Relaxed point defects in ZnMg3Te4 (I-42m)

Each is one defect in a periodic cell, named by the atoms that it adds and removes. Nearby atoms may have rearranged, and its site needn't be the most stable one. Unless it was free, the lattice is the bulk crystal's, which may come from another functional.

Mg in place of one Te atom (Mg19Te23Zn6, charge -1, atomic moments summing to 0.3 μB), loosely relaxed in r2SCAN:
48
Lattice="3.1925 -9.5776 -6.3692 3.1925 9.5776 -6.3692 9.5776 -3.1925 6.3692" pbc="T T T"
Mg 6.426 0.107 -10.223
Mg 6.343 -3.353 -9.475
Te 8.049 -1.556 -8.114
Te 4.718 1.641 -8.008
Te 4.734 -4.834 -7.819
Zn 9.502 -3.198 -6.428
Mg 6.39 -0.018 -6.437
Zn 4.391 -8.63 -6.339
Mg 6.285 -6.69 -6.291
Zn 3.2 -3.275 -6.308
Te 7.982 -4.787 -4.892
Te 4.767 -1.66 -4.86
Te 11.083 -1.679 -4.862
Te 8.058 1.641 -4.89
Te 4.722 4.733 -4.888
Te 14.176 -4.97 -4.618
Mg 6.111 -8.852 -3.524
Mg 6.414 3.208 -3.28
Mg 3.647 -6.613 -3.234
Mg 9.544 -6.383 -3.192
Mg 6.405 -3.211 -3.205
Mg 3.214 -0.043 -3.182
Mg 9.551 -0.022 -3.218
Mg 12.569 -3.278 -3.1
Te 4.926 1.547 -1.652
Te 11.222 1.533 -1.599
Te 7.905 4.896 -1.613
Te 11.327 -11.263 -1.461
Te 7.936 -7.928 -1.52
Te 4.896 -4.806 -1.485
Te 7.925 -1.56 -1.535
Te 1.552 -1.504 -1.534
Te 11.13 -4.916 -1.409
Mg 9.49 3.148 -0.099
Mg 9.659 -9.604 -0.014
Zn 6.475 -6.337 0.019
Mg 3.199 -3.103 -0.012
Zn 6.323 -0.017 -0.021
Zn 12.71 -0.019 -0.01
Mg 9.523 -3.195 0.088
Te 7.885 1.528 1.519
Te 11.215 -1.539 1.578
Te 4.682 -1.327 1.607
Te 11.384 -8.084 1.653
Te 7.904 -4.816 1.673
Mg 9.698 -6.404 3.197
Mg 6.357 -2.988 3.22
Mg 9.516 0.003 3.221

Mg in place of one Te atom (Mg19Te23Zn6, charge -3, atomic moments summing to 0.3 μB), loosely relaxed in r2SCAN:
48
Lattice="3.1925 -9.5776 -6.3692 3.1925 9.5776 -6.3692 9.5776 -3.1925 6.3692" pbc="T T T"
Mg 6.157 0.634 -11.72
Mg 6.358 -3.207 -9.411
Te 8.106 -1.534 -8.014
Te 4.753 1.739 -7.927
Te 4.777 -4.817 -7.762
Mg 6.405 0.023 -6.451
Zn 9.53 -3.101 -6.376
Zn 3.184 -3.234 -6.338
Zn 3.193 3.159 -6.332
Mg 6.001 -6.595 -5.66
Te 4.792 -1.646 -4.856
Te 8.062 -4.697 -4.828
Te 11.168 -1.641 -4.793
Te 8.043 1.645 -4.804
Te 4.698 4.762 -4.785
Te 14.225 -4.913 -4.666
Mg 5.859 -8.913 -3.531
Mg 3.649 -6.724 -3.493
Mg 9.498 -6.391 -3.152
Mg 6.375 -3.25 -3.16
Mg 3.245 -0.038 -3.177
Mg 9.572 -0.027 -3.17
Mg 12.806 3.107 -3.23
Mg 6.349 3.171 -3.181
Mg 12.75 -3.201 -3.064
Te 1.604 -1.661 -1.667
Te 7.884 4.86 -1.552
Te 11.186 -11.281 -1.536
Te 7.882 -7.966 -1.534
Te 4.831 -4.886 -1.515
Te 11.163 -4.852 -1.463
Te 7.9 -1.55 -1.509
Te 11.196 1.541 -1.52
Te 4.805 1.582 -1.519
Mg 9.626 -9.55 -0.026
Zn 6.423 -6.384 -0.01
Mg 3.205 -3.196 -0.013
Zn 6.255 -0.031 0.012
Mg 9.459 3.148 0.015
Mg 9.537 -3.187 0.085
Zn 2.216 0.451 0.214
Te 11.304 -7.997 1.587
Te 7.898 -4.852 1.612
Te 4.705 -1.468 1.601
Te 11.201 -1.536 1.617
Te 7.855 1.485 1.592
Mg 6.305 -3.116 3.162
Mg 9.55 0.006 3.308

Zn in place of one Te atom (Mg18Te23Zn7, charge +2), relaxed in r2SCAN:
48
Lattice="3.1925 -9.5776 -6.3692 3.1925 9.5776 -6.3692 9.5776 -3.1925 6.3692" pbc="T T T"
Mg 6.387 -3.272 -9.591
Mg 9.66 -0.065 -9.422
Mg 6.315 3.305 -9.427
Te 4.747 1.615 -7.964
Te 4.712 -4.774 -7.909
Te 7.984 -1.663 -7.948
Mg 6.484 -6.285 -6.445
Zn 3.207 -3.181 -6.392
Zn 9.605 -3.16 -6.445
Mg 6.366 -0.009 -6.362
Mg 12.773 -0.068 -6.328
Mg 6.316 6.381 -6.332
Zn 9.569 3.186 -6.231
Te 4.717 4.674 -4.86
Te 14.378 -4.793 -4.818
Te 8.037 -4.717 -4.766
Te 4.708 -1.654 -4.833
Te 11.069 -1.659 -4.833
Te 8.004 1.627 -4.807
Zn 5.983 -6.805 -3.616
Mg 12.772 3.115 -3.253
Mg 9.664 -6.376 -3.179
Mg 12.732 -3.188 -3.219
Mg 6.385 -3.092 -3.182
Mg 3.168 0.029 -3.243
Mg 9.553 -0.003 -3.173
Mg 6.342 3.161 -3.181
Mg 9.478 6.384 -3.238
Te 11.18 -11.233 -1.617
Te 1.546 -1.588 -1.622
Te 11.234 1.526 -1.579
Te 7.891 4.821 -1.56
Te 7.936 -7.862 -1.503
Te 4.915 -4.828 -1.515
Te 11.252 -4.838 -1.541
Te 7.918 -1.525 -1.522
Te 4.794 1.51 -1.526
Zn 12.32 5.925 -0.451
Zn 12.757 -0.023 -0.064
Mg 9.561 -3.209 -0.014
Zn 6.385 0.008 -0.012
Mg 9.533 3.126 -0.032
Te 11.285 -7.983 1.493
Te 4.765 -1.488 1.507
Te 11.231 -1.548 1.483
Te 7.904 1.509 1.55
Te 7.925 -4.831 1.578
Mg 9.607 -0.031 3.122

Zn in place of one Te atom (Mg18Te23Zn7, charge +4), relaxed in r2SCAN:
48
Lattice="3.1925 -9.5776 -6.3692 3.1925 9.5776 -6.3692 9.5776 -3.1925 6.3692" pbc="T T T"
Mg 6.329 -3.329 -9.71
Mg 9.842 -0.449 -9.183
Mg 5.934 3.542 -9.222
Te 4.652 -4.76 -7.992
Te 4.677 1.541 -7.975
Te 7.897 -1.82 -7.907
Mg 6.712 -6.03 -6.791
Zn 9.77 -3.072 -6.567
Mg 6.343 -0.027 -6.398
Mg 12.909 -0.193 -6.229
Mg 6.159 6.524 -6.225
Zn 9.511 3.14 -6.097
Te 14.392 -4.774 -4.868
Te 4.647 -1.624 -4.895
Te 4.714 4.616 -4.909
Te 11.051 -1.654 -4.83
Te 7.967 1.555 -4.811
Te 7.987 -4.772 -4.673
Mg 12.706 -3.252 -3.269
Mg 3.123 0.043 -3.281
Mg 12.714 3.118 -3.297
Mg 9.46 6.306 -3.261
Mg 9.783 -6.503 -3.204
Mg 6.269 -2.962 -3.205
Mg 6.328 3.115 -3.222
Mg 9.53 -0.011 -3.142
Zn 6.791 -5.955 -2.736
Te 11.141 -11.268 -1.672
Te 1.523 -1.597 -1.69
Te 11.209 -4.855 -1.576
Te 4.797 1.465 -1.566
Te 11.248 1.504 -1.607
Te 7.877 4.748 -1.57
Te 7.892 -7.935 -1.494
Te 4.834 -4.842 -1.493
Te 7.878 -1.544 -1.537
Zn 12.323 5.926 -0.506
Zn 12.795 -6.344 -0.097
Mg 9.547 -3.207 -0.053
Zn 12.718 -0.075 -0.087
Zn 6.388 0.014 -0.025
Mg 9.587 3.106 -0.047
Te 11.252 -7.913 1.427
Te 7.905 -4.837 1.524
Te 11.194 -1.564 1.452
Te 4.801 -1.523 1.488
Te 7.946 1.466 1.484
Mg 9.581 -0.085 3.092

Zn in place of one Te atom (Mg18Te23Zn7, charge -2), relaxed in r2SCAN:
48
Lattice="3.1925 -9.5776 -6.3692 3.1925 9.5776 -6.3692 9.5776 -3.1925 6.3692" pbc="T T T"
Mg 6.367 -3.113 -9.588
Mg 6.818 2.608 -9.435
Te 4.82 -4.735 -7.953
Te 8.072 -1.607 -7.942
Te 4.677 1.617 -7.847
Zn 9.608 -3.129 -6.399
Mg 6.382 -0.036 -6.37
Mg 6.524 -6.452 -6.329
Zn 3.268 -3.335 -6.316
Zn 3.143 -9.342 -6.219
Zn 4.808 -7.975 -5.274
Te 14.312 -4.776 -4.865
Te 8.087 1.634 -4.856
Te 4.706 4.77 -4.86
Te 8.136 -4.675 -4.818
Te 4.751 -1.691 -4.789
Te 11.163 -1.65 -4.79
Mg 6.417 3.219 -3.296
Mg 9.597 -6.386 -3.172
Mg 6.383 -3.268 -3.159
Mg 3.164 -0.041 -3.155
Mg 9.549 -0.045 -3.171
Mg 5.977 -8.988 -3.101
Mg 12.765 -3.265 -3.137
Te 11.096 -11.219 -1.68
Te 4.941 1.54 -1.694
Te 1.442 -1.547 -1.608
Te 11.219 1.526 -1.585
Te 7.907 4.882 -1.621
Te 8.001 -7.882 -1.453
Te 4.837 -4.854 -1.478
Te 7.902 -1.584 -1.499
Te 11.251 -4.922 -1.45
Mg 3.132 -3.106 -0.065
Mg 9.524 3.185 -0.059
Mg 9.673 -9.586 0.035
Zn 6.463 -6.315 0.03
Mg 9.577 -3.234 0.047
Zn 6.289 -0.01 -0.001
Zn 12.72 -0.008 0.018
Te 7.896 1.527 1.514
Te 11.5 -8.195 1.646
Te 7.938 -4.829 1.649
Te 11.2 -1.542 1.583
Te 4.555 -1.292 1.56
Mg 6.204 -3.037 3.044
Mg 9.728 -6.528 3.115
Mg 9.554 0.024 3.223

Zn in place of one Te atom (Mg18Te23Zn7, charge -4), loosely relaxed in r2SCAN:
48
Lattice="3.1925 -9.5776 -6.3692 3.1925 9.5776 -6.3692 9.5776 -3.1925 6.3692" pbc="T T T"
Zn 7.316 0.998 -10.2
Mg 6.336 -3.197 -9.478
Te 8.276 -1.765 -8.021
Te 4.666 1.924 -8.017
Te 4.776 -4.833 -7.823
Mg 6.626 0.214 -7.002
Zn 3.297 -3.115 -6.478
Mg 6.35 6.407 -6.359
Zn 9.497 -3.346 -6.323
Zn 3.75 -9.185 -6.101
Mg 5.637 -7.08 -5.445
Te 4.929 -1.486 -5.083
Te 7.944 -4.898 -4.855
Te 11.155 -1.665 -4.877
Te 8.022 1.663 -4.942
Te 14.409 -4.821 -4.84
Te 4.69 4.731 -4.805
Mg 3.39 -6.213 -3.469
Mg 6.483 -9.358 -3.442
Mg 6.391 -3.186 -3.344
Mg 12.916 -3.12 -3.267
Mg 3.312 -0.064 -3.274
Mg 9.606 0.021 -3.303
Mg 9.541 -6.366 -3.174
Mg 6.313 3.099 -3.195
Mg 9.589 6.398 -3.138
Te 7.949 -1.523 -1.652
Te 11.274 -4.753 -1.633
Te 1.619 -1.54 -1.626
Te 11.166 1.581 -1.579
Te 7.927 4.748 -1.589
Te 11.242 -11.267 -1.525
Te 8.006 -7.925 -1.455
Te 4.874 -4.717 -1.533
Te 4.737 1.543 -1.515
Mg 9.592 -3.164 -0.051
Zn 6.315 -0.02 -0.107
Mg 9.7 -9.569 0.029
Zn 6.411 -6.325 -0.05
Zn 12.676 -0.028 0.027
Mg 9.525 3.169 0.07
Te 11.225 -7.714 1.48
Te 7.94 -4.792 1.53
Te 4.925 -1.613 1.509
Te 7.85 1.488 1.542
Te 11.155 -1.554 1.612
Mg 9.585 -6.328 3.198
Mg 9.517 0.036 3.269

Zn in place of one Te atom (Mg18Te23Zn7, charge +1, atomic moments summing to 0.3 μB), loosely relaxed in r2SCAN:
48
Lattice="3.1925 -9.5776 -6.3692 3.1925 9.5776 -6.3692 9.5776 -3.1925 6.3692" pbc="T T T"
Mg 6.404 -3.264 -9.572
Mg 9.396 -0.003 -9.464
Mg 6.352 3.011 -9.439
Te 4.756 -4.763 -7.897
Te 7.97 -1.703 -7.885
Te 4.661 1.57 -7.859
Zn 9.698 -3.087 -6.384
Mg 6.354 6.352 -6.399
Mg 6.591 -6.187 -6.338
Zn 3.26 -3.203 -6.346
Mg 6.364 -0.028 -6.323
Zn 9.562 3.174 -6.349
Te 4.724 4.692 -4.871
Te 14.394 -4.769 -4.802
Te 8.223 -4.557 -4.783
Te 4.721 -1.66 -4.768
Te 11.173 -1.569 -4.815
Te 8.026 1.643 -4.82
Zn 5.674 -7.068 -3.955
Mg 9.633 -6.354 -3.199
Mg 12.712 -3.204 -3.18
Mg 6.439 -3.145 -3.184
Mg 9.551 0.003 -3.166
Mg 3.19 0.052 -3.196
Mg 6.376 3.193 -3.189
Te 11.193 -11.233 -1.619
Te 7.905 -7.888 -1.604
Te 4.885 -4.879 -1.605
Te 1.529 -1.57 -1.615
Te 11.231 1.541 -1.563
Te 7.931 4.873 -1.573
Te 11.259 -4.884 -1.506
Te 7.899 -1.507 -1.493
Te 4.817 1.57 -1.529
Zn 12.338 5.96 -0.41
Mg 9.605 -9.55 -0.019
Mg 9.567 -3.212 -0.018
Zn 6.314 0.012 0.023
Zn 12.705 -0.028 -0.01
Mg 9.527 3.153 -0.03
Te 11.351 -8.035 1.544
Te 7.916 -4.867 1.532
Te 11.2 -1.557 1.539
Te 4.685 -1.467 1.536
Te 7.909 1.513 1.552
Mg 9.597 -6.482 3.096
Mg 6.302 -3.175 3.078
Mg 9.612 0.006 3.164

Zn in place of one Te atom (Mg18Te23Zn7, charge +3, atomic moments summing to 0.4 μB), relaxed in r2SCAN:
48
Lattice="3.1925 -9.5776 -6.3692 3.1925 9.5776 -6.3692 9.5776 -3.1925 6.3692" pbc="T T T"
Mg 6.365 -3.293 -9.649
Mg 9.759 -0.233 -9.301
Mg 6.138 3.429 -9.327
Te 4.716 1.584 -7.966
Te 4.69 -4.761 -7.945
Te 7.935 -1.718 -7.933
Mg 6.594 -6.17 -6.607
Zn 9.648 -3.129 -6.497
Zn 3.225 -3.163 -6.417
Mg 6.353 -0.011 -6.366
Mg 12.807 -0.13 -6.3
Mg 6.252 6.425 -6.301
Zn 9.559 3.178 -6.182
Te 4.715 4.644 -4.884
Te 14.375 -4.792 -4.843
Te 11.044 -1.669 -4.831
Te 4.693 -1.648 -4.843
Te 8 1.607 -4.818
Te 8.016 -4.747 -4.71
Zn 6.302 -6.465 -3.323
Mg 3.148 0.029 -3.256
Mg 12.745 3.114 -3.268
Mg 9.727 -6.412 -3.176
Mg 12.725 -3.213 -3.244
Mg 6.357 -3.034 -3.178
Mg 9.543 -0.002 -3.161
Mg 6.335 3.136 -3.202
Mg 9.46 6.351 -3.237
Te 11.161 -11.248 -1.639
Te 1.536 -1.596 -1.649
Te 11.238 1.515 -1.588
Te 7.872 4.785 -1.558
Te 7.919 -7.861 -1.511
Te 4.913 -4.845 -1.524
Te 11.247 -4.835 -1.543
Te 7.914 -1.528 -1.517
Te 4.802 1.482 -1.543
Zn 12.313 5.915 -0.478
Zn 12.736 -0.048 -0.072
Mg 9.557 -3.21 -0.02
Zn 6.393 0.01 -0.012
Mg 9.548 3.111 -0.041
Te 11.258 -7.952 1.45
Te 11.216 -1.555 1.479
Te 4.78 -1.509 1.493
Te 7.917 1.495 1.535
Te 7.913 -4.829 1.567
Mg 9.596 -0.052 3.115

Zn in place of one Te atom (Mg18Te23Zn7, charge -3, atomic moments summing to 0.3 μB), loosely relaxed in r2SCAN:
48
Lattice="3.1925 -9.5776 -6.3692 3.1925 9.5776 -6.3692 9.5776 -3.1925 6.3692" pbc="T T T"
Mg 6.329 -3.147 -9.478
Te 8.173 -1.566 -8.033
Te 4.672 1.766 -7.857
Te 4.802 -4.85 -7.831
Zn 3.762 -9.021 -6.579
Mg 6.469 0.053 -6.544
Zn 3.253 -3.227 -6.446
Zn 9.446 -3.192 -6.356
Mg 5.933 -7.116 -5.811
Te 7.945 -4.849 -4.909
Te 14.474 -4.737 -4.857
Te 4.829 -1.625 -4.94
Te 11.151 -1.676 -4.828
Te 8.044 1.666 -4.826
Te 4.703 4.765 -4.788
Zn 4.147 -8.468 -4.326
Mg 6.469 -9.138 -3.458
Mg 6.41 -3.25 -3.268
Mg 3.27 -0.04 -3.251
Mg 3.309 -6.41 -3.197
Mg 9.525 -6.352 -3.208
Mg 12.904 -3.178 -3.227
Mg 9.62 -0.004 -3.219
Mg 6.34 3.175 -3.164
Mg 9.526 6.397 -3.217
Te 11.178 -11.216 -1.662
Te 1.595 -1.586 -1.682
Te 11.274 -4.825 -1.594
Te 7.951 -1.567 -1.606
Te 4.799 1.531 -1.553
Te 7.897 4.848 -1.554
Te 4.874 -4.792 -1.494
Te 11.197 1.567 -1.536
Te 8.032 -7.91 -1.431
Zn 6.346 -0.032 -0.081
Mg 9.693 -9.62 0.047
Zn 6.427 -6.37 0.004
Mg 3.155 -3.153 0
Mg 9.61 -3.199 -0.026
Zn 12.709 0.001 0.072
Mg 9.564 3.25 0.063
Te 4.848 -1.542 1.513
Te 7.867 1.549 1.503
Te 11.288 -7.888 1.551
Te 7.949 -4.821 1.554
Te 11.165 -1.541 1.602
Mg 9.593 -6.416 3.155
Mg 9.526 0.092 3.208
